Relaxed surfaces of Ti3C3Ta2Ag2 (R3m)

Miller indices refer to the conventional cell with roughly a = 3.1 Å, c = 49.3 Å. A slab's termination, or an adsorbate's site, needn't be the most stable one. Unless it was free, the lattice is the bulk crystal's, which may come from another functional.

A (0001) slab (2 Ag, 3 C, 2 Ta and 3 Ti atoms), relaxed in RPBE with the first 6 atoms held:
10
Lattice="3.1187 0 0 -1.5594 2.7009 0 0 0 29.3353" pbc="T T F"
C 1.559 0.9 10.85
Ti 0 0 12.177
C 0 1.801 13.45
Ta 1.559 0.9 14.642
Ta 0 0 17.146
C 0 1.801 18.416
Ag 0 0 7.51
Ti 0 1.801 9.817
Ti 1.559 0.9 19.553
Ag 0 0 21.841

A (0001) slab with H added as an adsorbate (6 Ag, 9 C, 1 H, 6 Ta and 9 Ti atoms), relaxed in RPBE with the first 24 atoms held:
31
Lattice="0 5.4018 0 -4.6781 2.7009 0 0 0 29.3353" pbc="T T F"
Ag 0 0 6.26
Ag -1.559 2.701 6.26
Ag -3.119 5.402 6.26
Ti -3.119 1.801 8.567
Ti 0 1.801 8.567
Ti -1.559 4.501 8.567
C -1.559 0.9 9.6
C -3.119 3.601 9.6
C 0 3.601 9.6
Ti 0 0 10.927
Ti -1.559 2.701 10.927
Ti -3.119 5.402 10.927
C -3.119 1.801 12.2
C 0 1.801 12.2
C -1.559 4.501 12.2
Ta -1.559 0.9 13.392
Ta -3.119 3.601 13.392
Ta 0 3.601 13.392
Ta 0 0 15.896
Ta -1.559 2.701 15.896
Ta -3.119 5.402 15.896
C -3.119 1.801 17.166
C 0 1.801 17.166
C -1.559 4.501 17.166
Ti -1.551 0.895 18.304
Ti -3.119 3.611 18.304
Ti -0.009 3.596 18.304
Ag -4.618 2.666 20.626
Ag -1.619 2.666 20.626
Ag -3.119 5.471 20.626
H -3.119 1.801 21.675

A (0001) slab with H added as an adsorbate (6 Ag, 9 C, 1 H, 6 Ta and 9 Ti atoms), relaxed in RPBE with the first 21 atoms held:
31
Lattice="0 5.4018 0 -4.6781 2.7009 0 0 0 29.3353" pbc="T T F"
Ag 0 0 6.244
Ag -1.559 2.701 6.244
Ag -3.119 5.402 6.244
Ti -1.559 0.9 8.533
Ti -3.119 3.601 8.533
Ti 0 3.601 8.533
C -3.119 1.801 9.67
C 0 1.801 9.67
C -1.559 4.501 9.67
Ta 0 0 10.939
Ta -1.559 2.701 10.939
Ta -3.119 5.402 10.939
Ta -1.559 0.9 13.444
Ta -3.119 3.601 13.444
Ta 0 3.601 13.444
C -3.119 1.801 14.635
C 0 1.801 14.635
C -1.559 4.501 14.635
Ti 0 0 15.908
Ti -1.559 2.701 15.908
Ti -3.119 5.402 15.908
C -1.559 0.9 17.225
C -3.118 3.601 17.225
C 0 3.601 17.257
Ti -3.104 1.809 18.277
Ti 0 1.783 18.277
Ti -1.574 4.51 18.278
Ag -1.508 2.732 20.63
Ag -0.001 5.342 20.63
Ag -3.169 5.431 20.628
H -0.005 3.604 21.641

A (0001) slab with H added as an adsorbate (6 Ag, 9 C, 1 H, 6 Ta and 9 Ti atoms), relaxed in RPBE with the first 24 atoms held:
31
Lattice="0 5.4018 0 -4.6781 2.7009 0 0 0 29.3353" pbc="T T F"
Ag 0 0 6.26
Ag -1.559 2.701 6.26
Ag -3.119 5.402 6.26
Ti -3.119 1.801 8.567
Ti 0 1.801 8.567
Ti -1.559 4.501 8.567
C -1.559 0.9 9.6
C -3.119 3.601 9.6
C 0 3.601 9.6
Ti 0 0 10.927
Ti -1.559 2.701 10.927
Ti -3.119 5.402 10.927
C -3.119 1.801 12.2
C 0 1.801 12.2
C -1.559 4.501 12.2
Ta -1.559 0.9 13.392
Ta -3.119 3.601 13.392
Ta 0 3.601 13.392
Ta 0 0 15.896
Ta -1.559 2.701 15.896
Ta -3.119 5.402 15.896
C -3.119 1.801 17.166
C 0 1.801 17.166
C -1.559 4.501 17.166
Ti -1.537 0.888 18.306
Ti -3.141 3.588 18.306
Ti 0 3.627 18.306
Ag -1.559 2.701 20.593
Ag -3.119 5.402 20.593
Ag 0 0 20.664
H 0 0 22.363

A (0001) slab with CH3 added as an adsorbate (6 Ag, 10 C, 3 H, 6 Ta and 9 Ti atoms), relaxed in RPBE with the first 24 atoms held:
34
Lattice="0 5.4018 0 -4.6781 2.7009 0 0 0 29.3353" pbc="T T F"
Ag 0 0 6.26
Ag -1.559 2.701 6.26
Ag -3.119 5.402 6.26
Ti -3.119 1.801 8.567
Ti 0 1.801 8.567
Ti -1.559 4.501 8.567
C -1.559 0.9 9.6
C -3.119 3.601 9.6
C 0 3.601 9.6
Ti 0 0 10.927
Ti -1.559 2.701 10.927
Ti -3.119 5.402 10.927
C -3.119 1.801 12.2
C 0 1.801 12.2
C -1.559 4.501 12.2
Ta -1.559 0.9 13.392
Ta -3.119 3.601 13.392
Ta 0 3.601 13.392
Ta 0 0 15.896
Ta -1.559 2.701 15.896
Ta -3.119 5.402 15.896
C -3.119 1.801 17.166
C 0 1.801 17.166
C -1.559 4.501 17.166
Ti -1.533 0.885 18.306
Ti -3.145 3.586 18.306
Ti 0 3.632 18.306
Ag -1.559 2.701 20.554
Ag -3.119 5.402 20.555
Ag 0 0 20.731
C 0 0 22.952
H -0.859 0.576 23.319
H -3.75 3.156 23.319
H -0.07 4.37 23.319
